Relaxed structures: Fm-3m Pd(100) on Amm2 BaTiO3(100)

2 cells of Pd(100) on 1 of BaTiO3(100), with [010] along [011]; the film is strained by +3.1% and +2.9% in the plane and −4.7% along its normal. The learned potential PET-MAD placed the film on the substrate, for up to three pairs of terminations. DFT then relaxed up to 6 Å on each side of the interface, with the rest of the substrate held and the rest of the film rigid, and the same atoms of each slab alone.

The interface (Ba5O15Pd12Ti5), relaxed in r2SCAN+rVV10:
37
Lattice="4.0134 0 0 0.0106 4.0134 0 0 0 43.2" pbc="T T F"
O 2.067 2.065 7.034
Ba 0.015 4.011 7.082
O 2.048 0.068 8.941
O 0.071 2.046 8.941
Ti 1.984 1.973 8.926
Ba 0.006 0.003 10.977
O 2.067 2.062 10.969
O 2.055 0.081 12.939
Ti 1.97 1.965 12.939
O 0.087 2.055 12.939
Ba 0.005 0.005 14.925
O 2.067 2.062 14.925
O 2.055 0.081 16.911
Ti 1.97 1.965 16.911
O 0.087 2.055 16.911
Ba 0.005 0.005 18.896
O 2.067 2.062 18.896
O 2.058 0.089 20.88
Ti 1.964 1.96 20.872
O 0.095 2.058 20.88
Ba 0.015 0.016 22.89
O 2.061 2.056 22.868
O 2.058 0.071 24.795
Ti 2.005 2.003 24.809
O 0.077 2.058 24.795
Pd 3.925 1.938 26.902
Pd 1.934 3.934 26.901
Pd 1.96 1.966 28.82
Pd 3.971 3.971 28.805
Pd 3.971 1.969 30.648
Pd 1.969 3.977 30.648
Pd 1.966 1.971 32.483
Pd 3.978 3.978 32.483
Pd 3.973 1.972 34.319
Pd 1.972 3.979 34.319
Pd 1.967 1.972 36.146
Pd 3.979 3.979 36.146

The strained slab of Fm-3m Pd(100) alone (Pd12), relaxed in r2SCAN+rVV10:
12
Lattice="4.0134 0 0 0.0106 4.0134 0 0 0 22.4" pbc="T T F"
Pd 3.963 1.964 6.632
Pd 1.961 3.97 6.632
Pd 1.956 1.963 8.471
Pd 3.968 3.97 8.471
Pd 3.963 1.963 10.293
Pd 1.961 3.969 10.293
Pd 1.956 1.963 12.12
Pd 3.968 3.969 12.12
Pd 3.963 1.963 13.956
Pd 1.962 3.97 13.956
Pd 1.957 1.963 15.782
Pd 3.969 3.97 15.782

The interface (Ba5O15Pd12Ti5), relaxed in r2SCAN+rVV10:
37
Lattice="4.0134 0 0 0.0106 4.0134 0 0 0 43.2" pbc="T T F"
O 2.101 0.146 6.78
O 0.157 2.097 6.779
Ti 1.956 1.95 6.9
Ba 0.008 0.006 8.697
O 2.075 2.068 8.779
O 2.066 0.1 10.766
Ti 1.951 1.947 10.782
O 0.108 2.064 10.765
Ba 0.005 0.005 12.747
O 2.067 2.062 12.747
O 2.055 0.081 14.732
Ti 1.97 1.965 14.732
O 0.087 2.055 14.732
Ba 0.005 0.005 16.718
O 2.067 2.062 16.718
O 2.055 0.081 18.704
Ti 1.97 1.965 18.704
O 0.087 2.055 18.704
Ba 0.007 0.01 20.674
O 2.064 2.058 20.688
O 2.048 0.069 22.676
O 0.077 2.048 22.676
Ti 1.984 1.985 22.702
Ba 0.013 0.016 24.546
O 2.057 2.052 24.652
Pd 2.049 2.048 26.919
Pd 0.04 0.045 27.343
Pd 2.046 0.043 29.046
Pd 0.044 2.051 29.046
Pd 0.039 0.043 30.866
Pd 2.051 2.05 30.891
Pd 2.045 0.043 32.712
Pd 0.044 2.05 32.712
Pd 0.039 0.044 34.547
Pd 2.051 2.05 34.547
Pd 2.046 0.044 36.374
Pd 0.044 2.05 36.374
